Relaxed structures from a DFT study of SiH3Cl adsorbed on bare Mo(110)

They can include metastable forms and reference structures, such as a clean host or a free molecule. Learned potentials proposed many of the starting structures, and made any amorphous part.

A slab (ClH3Mo64Si), relaxed in r2SCAN+rVV10 with the first 32 atoms held:
69
Lattice="10.8912 0 0 -3.6304 10.2683 0 0 0 24" pbc="T T F"
Mo 0.908 1.284 5
Mo 3.63 1.284 5
Mo 6.353 1.284 5
Mo 9.076 1.284 5
Mo 0 3.851 5
Mo 2.723 3.851 5
Mo 5.446 3.851 5
Mo 8.168 3.851 5
Mo -0.908 6.418 5
Mo 1.815 6.418 5
Mo 4.538 6.418 5
Mo 7.261 6.418 5
Mo -1.815 8.985 5
Mo 0.908 8.985 5
Mo 3.63 8.985 5
Mo 6.353 8.985 5
Mo 0 0 7.223
Mo 2.723 0 7.223
Mo 5.446 0 7.223
Mo 8.168 0 7.223
Mo -0.908 2.567 7.223
Mo 1.815 2.567 7.223
Mo 4.538 2.567 7.223
Mo 7.261 2.567 7.223
Mo -1.815 5.134 7.223
Mo 0.908 5.134 7.223
Mo 3.63 5.134 7.223
Mo 6.353 5.134 7.223
Mo -2.723 7.701 7.223
Mo 0 7.701 7.223
Mo 2.723 7.701 7.223
Mo 5.446 7.701 7.223
Mo 0.898 1.271 9.444
Mo 6.354 1.296 9.428
Mo -0.013 3.82 9.431
Mo 1.835 6.426 9.434
Mo 0.911 8.989 9.449
Mo 3.648 9.01 9.428
Mo 3.621 1.298 9.459
Mo 9.08 1.286 9.459
Mo 2.717 3.852 9.484
Mo 5.427 3.865 9.47
Mo 8.162 3.852 9.45
Mo -0.907 6.421 9.456
Mo 4.54 6.431 9.458
Mo 7.26 6.42 9.452
Mo -1.806 8.983 9.463
Mo 6.357 8.98 9.461
Mo 5.428 0.03 11.578
Mo 4.61 2.52 11.618
Mo -0.896 2.55 11.569
Mo 1.794 2.577 11.641
Mo 7.242 2.569 11.575
Mo 0.81 5.119 11.595
Mo 6.363 5.142 11.592
Mo 9.033 5.148 11.588
Mo -2.709 7.695 11.593
Mo 2.744 7.718 11.627
Mo 5.445 7.678 11.592
Mo -0.927 10.257 11.565
Mo 4.54 10.25 11.57
Mo 7.251 10.265 11.591
Mo 3.621 5.162 11.733
Mo 0.013 7.705 11.685
H 1.472 8.73 12.689
H 0.818 4.942 13.412
Si 1.838 6.306 13.459
Cl 3.345 3.271 13.569
H 1.797 6.416 14.942

A slab (ClH3Mo64Si), relaxed in r2SCAN+rVV10 with the first 32 atoms held:
69
Lattice="10.8912 0 0 -3.6304 10.2683 0 0 0 24" pbc="T T F"
Mo 0.908 1.284 5
Mo 3.63 1.284 5
Mo 6.353 1.284 5
Mo 9.076 1.284 5
Mo 0 3.851 5
Mo 2.723 3.851 5
Mo 5.446 3.851 5
Mo 8.168 3.851 5
Mo -0.908 6.418 5
Mo 1.815 6.418 5
Mo 4.538 6.418 5
Mo 7.261 6.418 5
Mo -1.815 8.985 5
Mo 0.908 8.985 5
Mo 3.63 8.985 5
Mo 6.353 8.985 5
Mo 0 0 7.223
Mo 2.723 0 7.223
Mo 5.446 0 7.223
Mo 8.168 0 7.223
Mo -0.908 2.567 7.223
Mo 1.815 2.567 7.223
Mo 4.538 2.567 7.223
Mo 7.261 2.567 7.223
Mo -1.815 5.134 7.223
Mo 0.908 5.134 7.223
Mo 3.63 5.134 7.223
Mo 6.353 5.134 7.223
Mo -2.723 7.701 7.223
Mo 0 7.701 7.223
Mo 2.723 7.701 7.223
Mo 5.446 7.701 7.223
Mo 6.347 1.277 9.416
Mo 2.73 3.827 9.447
Mo 8.185 3.874 9.428
Mo 0.892 8.959 9.415
Mo 6.36 8.995 9.446
Mo 0.906 1.28 9.457
Mo 3.628 1.282 9.459
Mo 9.07 1.292 9.463
Mo 5.442 3.847 9.458
Mo 0.01 3.855 9.457
Mo -0.912 6.414 9.455
Mo 1.828 6.409 9.471
Mo 4.533 6.418 9.465
Mo 7.252 6.43 9.458
Mo -1.816 8.986 9.452
Mo 3.633 8.972 9.47
Mo 2.716 0.007 11.59
Mo -0.891 2.564 11.607
Mo 1.829 2.553 11.585
Mo 7.256 2.621 11.614
Mo -1.805 5.141 11.572
Mo 0.89 5.126 11.576
Mo 3.67 5.093 11.63
Mo 6.394 5.12 11.58
Mo 0.011 7.7 11.574
Mo 2.658 7.746 11.621
Mo 5.469 7.682 11.628
Mo 8.145 7.711 11.591
Mo 1.807 10.247 11.589
Mo 7.26 10.259 11.599
Mo 8.145 0.013 11.659
Mo 4.524 2.567 11.664
H 9.637 0.885 12.721
H 7.341 2.658 13.437
Si 6.334 1.283 13.472
Cl 3.983 6.816 13.523
H 6.34 1.248 14.961

A slab (ClH3Mo64Si), relaxed in rev-vdW-DF2 with the first 32 atoms held:
69
Lattice="10.9054 0 0 -3.6351 10.2817 0 0 0 24.0312" pbc="T T F"
Mo 0.909 1.286 5.007
Mo 3.635 1.286 5.007
Mo 6.361 1.286 5.007
Mo 9.088 1.286 5.007
Mo 0 3.856 5.007
Mo 2.727 3.856 5.007
Mo 5.453 3.856 5.007
Mo 8.179 3.856 5.007
Mo -0.909 6.426 5.007
Mo 1.817 6.426 5.007
Mo 4.544 6.426 5.007
Mo 7.27 6.426 5.007
Mo -1.817 8.997 5.007
Mo 0.909 8.997 5.007
Mo 3.635 8.997 5.007
Mo 6.361 8.997 5.007
Mo 0 0 7.232
Mo 2.727 0 7.232
Mo 5.453 0 7.232
Mo 8.179 0 7.232
Mo -0.909 2.57 7.232
Mo 1.817 2.57 7.232
Mo 4.544 2.57 7.232
Mo 7.27 2.57 7.232
Mo -1.817 5.141 7.232
Mo 0.909 5.141 7.232
Mo 3.635 5.141 7.232
Mo 6.361 5.141 7.232
Mo -2.727 7.711 7.232
Mo 0 7.711 7.232
Mo 2.727 7.711 7.232
Mo 5.453 7.711 7.232
Mo 5.431 3.842 9.446
Mo 7.277 6.421 9.441
Mo -1.812 9.021 9.446
Mo 0.906 1.287 9.461
Mo 3.635 1.285 9.476
Mo 6.367 1.281 9.477
Mo 9.091 1.283 9.461
Mo -0.007 3.86 9.463
Mo 2.723 3.857 9.461
Mo 8.164 3.854 9.472
Mo -0.912 6.441 9.472
Mo 1.82 6.424 9.461
Mo 4.548 6.424 9.471
Mo 0.914 8.993 9.477
Mo 3.637 8.995 9.466
Mo 6.364 8.993 9.471
Mo 2.723 0.006 11.591
Mo 5.452 0.001 11.605
Mo 10.886 0.024 11.611
Mo -0.893 2.543 11.616
Mo 1.812 2.574 11.6
Mo 4.537 2.571 11.591
Mo 7.279 2.553 11.589
Mo 0.94 5.135 11.616
Mo 6.323 5.134 11.646
Mo 3.606 5.151 11.611
Mo -2.733 7.749 11.646
Mo 0.02 7.709 11.589
Mo 2.74 7.712 11.614
Mo 5.427 7.729 11.621
Mo 4.548 10.268 11.614
Mo -1.73 5.079 11.652
H 6.547 4.809 13.424
H -2.346 7.641 13.424
H 9.041 5.168 13.522
Si 7.665 6.146 13.5
Cl 7.423 6.318 15.55

A slab (ClH3Mo64Si), relaxed in vdW-DF2 with the first 32 atoms held:
69
Lattice="11.1831 0 0 -3.7277 10.5435 0 0 0 24.6432" pbc="T T F"
Mo 0.932 1.318 5.134
Mo 3.727 1.318 5.134
Mo 6.523 1.318 5.134
Mo 9.319 1.318 5.134
Mo 0 3.954 5.134
Mo 2.796 3.954 5.134
Mo 5.592 3.954 5.134
Mo 8.387 3.954 5.134
Mo -0.932 6.59 5.134
Mo 1.864 6.59 5.134
Mo 4.66 6.59 5.134
Mo 7.456 6.59 5.134
Mo -1.864 9.226 5.134
Mo 0.932 9.226 5.134
Mo 3.727 9.226 5.134
Mo 6.523 9.226 5.134
Mo 0 0 7.417
Mo 2.796 0 7.417
Mo 5.592 0 7.417
Mo 8.387 0 7.417
Mo -0.932 2.636 7.417
Mo 1.864 2.636 7.417
Mo 4.66 2.636 7.417
Mo 7.456 2.636 7.417
Mo -1.864 5.272 7.417
Mo 0.932 5.272 7.417
Mo 3.727 5.272 7.417
Mo 6.523 5.272 7.417
Mo -2.796 7.907 7.417
Mo 0 7.907 7.417
Mo 2.796 7.907 7.417
Mo 5.592 7.907 7.417
Mo 0.93 1.32 9.704
Mo 3.728 1.318 9.719
Mo 6.529 1.314 9.72
Mo 9.323 1.315 9.703
Mo 5.571 3.943 9.689
Mo -0.007 3.959 9.706
Mo 2.794 3.955 9.704
Mo 8.371 3.957 9.725
Mo -0.94 6.604 9.725
Mo 1.867 6.586 9.703
Mo 4.665 6.585 9.715
Mo 7.464 6.584 9.698
Mo -1.861 9.249 9.689
Mo 0.937 9.222 9.72
Mo 3.727 9.226 9.707
Mo 6.529 9.222 9.715
Mo 2.795 0.006 11.887
Mo 5.59 0.001 11.902
Mo 11.169 0.015 11.906
Mo -0.915 2.606 11.911
Mo 1.858 2.64 11.896
Mo 4.654 2.635 11.887
Mo 7.458 2.615 11.878
Mo 0.965 5.265 11.911
Mo 3.709 5.28 11.906
Mo 0.02 7.913 11.878
Mo 2.808 7.908 11.91
Mo 5.549 7.937 11.908
Mo 4.663 10.531 11.91
Mo -1.754 5.194 11.962
Mo 6.481 5.276 11.963
Mo 8.369 7.946 11.962
H 6.748 5.009 13.775
H -2.476 7.783 13.775
H 9.197 5.358 13.886
Si 7.867 6.298 13.861
Cl 7.55 6.522 15.928

A slab (ClH3Mo64Si), relaxed in RPBE with the first 32 atoms held:
69
Lattice="10.9969 0 0 -3.6656 10.3679 0 0 0 24.2328" pbc="T T F"
Mo 0.917 1.297 5.049
Mo 3.665 1.297 5.049
Mo 6.415 1.297 5.049
Mo 9.164 1.297 5.049
Mo 0 3.888 5.049
Mo 2.749 3.888 5.049
Mo 5.499 3.888 5.049
Mo 8.247 3.888 5.049
Mo -0.917 6.48 5.049
Mo 1.833 6.48 5.049
Mo 4.582 6.48 5.049
Mo 7.331 6.48 5.049
Mo -1.833 9.072 5.049
Mo 0.917 9.072 5.049
Mo 3.665 9.072 5.049
Mo 6.415 9.072 5.049
Mo 0 0 7.293
Mo 2.749 0 7.293
Mo 5.499 0 7.293
Mo 8.247 0 7.293
Mo -0.917 2.592 7.293
Mo 1.833 2.592 7.293
Mo 4.582 2.592 7.293
Mo 7.331 2.592 7.293
Mo -1.833 5.184 7.293
Mo 0.917 5.184 7.293
Mo 3.665 5.184 7.293
Mo 6.415 5.184 7.293
Mo -2.749 7.776 7.293
Mo 0 7.776 7.293
Mo 2.749 7.776 7.293
Mo 5.499 7.776 7.293
Mo 0.913 1.299 9.544
Mo 9.168 1.294 9.543
Mo -0.008 3.894 9.547
Mo 2.745 3.89 9.544
Mo 5.476 3.873 9.529
Mo 1.836 6.477 9.543
Mo 7.339 6.475 9.522
Mo -1.826 9.097 9.529
Mo 3.668 9.07 9.549
Mo 3.665 1.297 9.558
Mo 6.42 1.291 9.56
Mo 8.231 3.885 9.554
Mo -0.919 6.496 9.554
Mo 4.587 6.477 9.556
Mo 0.923 9.068 9.56
Mo 6.419 9.068 9.556
Mo 2.745 0.005 11.684
Mo 5.498 0 11.698
Mo 10.977 0.023 11.705
Mo -0.901 2.566 11.71
Mo 1.828 2.595 11.693
Mo 4.575 2.594 11.684
Mo 7.341 2.575 11.682
Mo 0.946 5.178 11.71
Mo 3.637 5.195 11.705
Mo 6.381 5.179 11.748
Mo -2.757 7.809 11.748
Mo 0.019 7.773 11.682
Mo 2.764 7.776 11.706
Mo 5.471 7.795 11.717
Mo 4.587 10.353 11.706
Mo -1.749 5.125 11.752
H 6.594 4.876 13.536
H -2.402 7.709 13.536
H 9.125 5.211 13.625
Si 7.74 6.191 13.609
Cl 7.521 6.344 15.68

A slab (ClH3Mo64Si), relaxed in rev-vdW-DF2 with the first 32 atoms held:
69
Lattice="10.9054 0 0 -3.6351 10.2817 0 0 0 24.0312" pbc="T T F"
Mo 0.909 1.286 5.007
Mo 3.635 1.286 5.007
Mo 6.361 1.286 5.007
Mo 9.088 1.286 5.007
Mo 0 3.856 5.007
Mo 2.727 3.856 5.007
Mo 5.453 3.856 5.007
Mo 8.179 3.856 5.007
Mo -0.909 6.426 5.007
Mo 1.817 6.426 5.007
Mo 4.544 6.426 5.007
Mo 7.27 6.426 5.007
Mo -1.817 8.997 5.007
Mo 0.909 8.997 5.007
Mo 3.635 8.997 5.007
Mo 6.361 8.997 5.007
Mo 0 0 7.232
Mo 2.727 0 7.232
Mo 5.453 0 7.232
Mo 8.179 0 7.232
Mo -0.909 2.57 7.232
Mo 1.817 2.57 7.232
Mo 4.544 2.57 7.232
Mo 7.27 2.57 7.232
Mo -1.817 5.141 7.232
Mo 0.909 5.141 7.232
Mo 3.635 5.141 7.232
Mo 6.361 5.141 7.232
Mo -2.727 7.711 7.232
Mo 0 7.711 7.232
Mo 2.727 7.711 7.232
Mo 5.453 7.711 7.232
Mo 6.357 1.278 9.427
Mo 8.196 3.877 9.437
Mo 0.894 8.971 9.424
Mo 0.907 1.281 9.469
Mo 3.633 1.285 9.47
Mo 9.081 1.293 9.475
Mo 2.734 3.833 9.459
Mo 0.009 3.861 9.466
Mo 5.449 3.852 9.469
Mo -0.913 6.422 9.466
Mo 1.831 6.417 9.483
Mo 4.538 6.428 9.476
Mo 7.262 6.438 9.469
Mo -1.818 8.999 9.462
Mo 3.639 8.984 9.48
Mo 6.368 9.007 9.458
Mo 2.721 0.004 11.603
Mo -0.893 2.573 11.617
Mo 1.83 2.557 11.601
Mo 7.266 2.624 11.626
Mo -1.807 5.148 11.591
Mo 0.893 5.13 11.588
Mo 3.679 5.101 11.645
Mo 6.407 5.127 11.589
Mo 0.004 7.711 11.589
Mo 5.472 7.689 11.642
Mo 8.158 7.719 11.606
Mo 2.654 7.761 11.631
Mo -3.629 10.268 11.612
Mo 1.805 10.263 11.601
Mo 8.16 0.013 11.669
Mo 4.525 2.573 11.675
H 9.651 0.886 12.738
Si 6.351 1.27 13.5
H 7.325 2.669 13.463
Cl 3.965 6.841 13.542
H 6.356 1.232 14.997

A slab (ClH3Mo64Si), relaxed in vdW-DF2 with the first 32 atoms held:
69
Lattice="11.1831 0 0 -3.7277 10.5435 0 0 0 24.6432" pbc="T T F"
Mo 0.932 1.318 5.134
Mo 3.727 1.318 5.134
Mo 6.523 1.318 5.134
Mo 9.319 1.318 5.134
Mo 0 3.954 5.134
Mo 2.796 3.954 5.134
Mo 5.592 3.954 5.134
Mo 8.387 3.954 5.134
Mo -0.932 6.59 5.134
Mo 1.864 6.59 5.134
Mo 4.66 6.59 5.134
Mo 7.456 6.59 5.134
Mo -1.864 9.226 5.134
Mo 0.932 9.226 5.134
Mo 3.727 9.226 5.134
Mo 6.523 9.226 5.134
Mo 0 0 7.417
Mo 2.796 0 7.417
Mo 5.592 0 7.417
Mo 8.387 0 7.417
Mo -0.932 2.636 7.417
Mo 1.864 2.636 7.417
Mo 4.66 2.636 7.417
Mo 7.456 2.636 7.417
Mo -1.864 5.272 7.417
Mo 0.932 5.272 7.417
Mo 3.727 5.272 7.417
Mo 6.523 5.272 7.417
Mo -2.796 7.907 7.417
Mo 0 7.907 7.417
Mo 2.796 7.907 7.417
Mo 5.592 7.907 7.417
Mo 0.929 1.315 9.711
Mo 3.726 1.31 9.714
Mo 6.514 1.318 9.68
Mo 9.309 1.326 9.722
Mo 2.808 3.93 9.706
Mo 0.009 3.959 9.711
Mo 5.591 3.95 9.709
Mo 8.406 3.972 9.679
Mo -0.937 6.587 9.709
Mo 1.879 6.582 9.729
Mo 4.651 6.594 9.726
Mo 7.449 6.602 9.711
Mo -1.864 9.227 9.704
Mo 0.917 9.198 9.662
Mo 3.728 9.216 9.731
Mo 6.531 9.234 9.705
Mo 2.794 0.004 11.891
Mo 8.373 0.003 11.945
Mo -0.922 2.643 11.915
Mo 1.871 2.624 11.898
Mo 7.441 2.691 11.94
Mo 3.778 5.213 11.948
Mo 6.578 5.249 11.876
Mo -1.848 5.277 11.888
Mo 0.912 5.253 11.881
Mo 0.007 7.912 11.883
Mo 5.628 7.884 11.94
Mo 8.356 7.92 11.902
Mo 2.701 7.974 11.936
Mo -3.712 10.529 11.907
Mo 1.875 10.519 11.92
Mo 4.624 2.658 11.985
H 9.917 0.905 13.024
H 7.554 2.528 13.811
Si 6.313 1.418 13.852
Cl 4.036 7.04 13.93
H 6.296 1.364 15.34

A slab (ClH3Mo64Si), relaxed in RPBE with the first 32 atoms held:
69
Lattice="10.9969 0 0 -3.6656 10.3679 0 0 0 24.2328" pbc="T T F"
Mo 0.917 1.297 5.049
Mo 3.665 1.297 5.049
Mo 6.415 1.297 5.049
Mo 9.164 1.297 5.049
Mo 0 3.888 5.049
Mo 2.749 3.888 5.049
Mo 5.499 3.888 5.049
Mo 8.247 3.888 5.049
Mo -0.917 6.48 5.049
Mo 1.833 6.48 5.049
Mo 4.582 6.48 5.049
Mo 7.331 6.48 5.049
Mo -1.833 9.072 5.049
Mo 0.917 9.072 5.049
Mo 3.665 9.072 5.049
Mo 6.415 9.072 5.049
Mo 0 0 7.293
Mo 2.749 0 7.293
Mo 5.499 0 7.293
Mo 8.247 0 7.293
Mo -0.917 2.592 7.293
Mo 1.833 2.592 7.293
Mo 4.582 2.592 7.293
Mo 7.331 2.592 7.293
Mo -1.833 5.184 7.293
Mo 0.917 5.184 7.293
Mo 3.665 5.184 7.293
Mo 6.415 5.184 7.293
Mo -2.749 7.776 7.293
Mo 0 7.776 7.293
Mo 2.749 7.776 7.293
Mo 5.499 7.776 7.293
Mo 6.411 1.288 9.507
Mo 0.01 3.893 9.549
Mo 2.759 3.865 9.542
Mo 8.265 3.911 9.519
Mo -0.921 6.476 9.547
Mo 0.902 9.044 9.507
Mo -1.834 9.074 9.545
Mo 6.419 9.084 9.543
Mo 0.915 1.292 9.55
Mo 3.664 1.294 9.553
Mo 9.157 1.305 9.556
Mo 5.496 3.884 9.551
Mo 1.846 6.471 9.566
Mo 4.576 6.481 9.559
Mo 7.322 6.494 9.551
Mo 3.668 9.059 9.565
Mo 2.742 0.004 11.696
Mo -0.901 2.592 11.71
Mo 1.847 2.576 11.693
Mo 7.327 2.646 11.726
Mo 3.71 5.144 11.738
Mo -1.824 5.19 11.681
Mo 0.899 5.173 11.68
Mo 6.458 5.17 11.684
Mo 0.008 7.775 11.68
Mo 2.682 7.824 11.732
Mo 5.516 7.754 11.737
Mo 8.223 7.785 11.697
Mo 1.824 10.348 11.699
Mo 7.333 10.358 11.708
Mo 8.227 0.021 11.772
Mo 4.565 2.593 11.769
H 9.736 0.889 12.832
Si 6.411 1.279 13.6
H 7.352 2.71 13.568
Cl 3.993 6.897 13.679
H 6.414 1.25 15.102
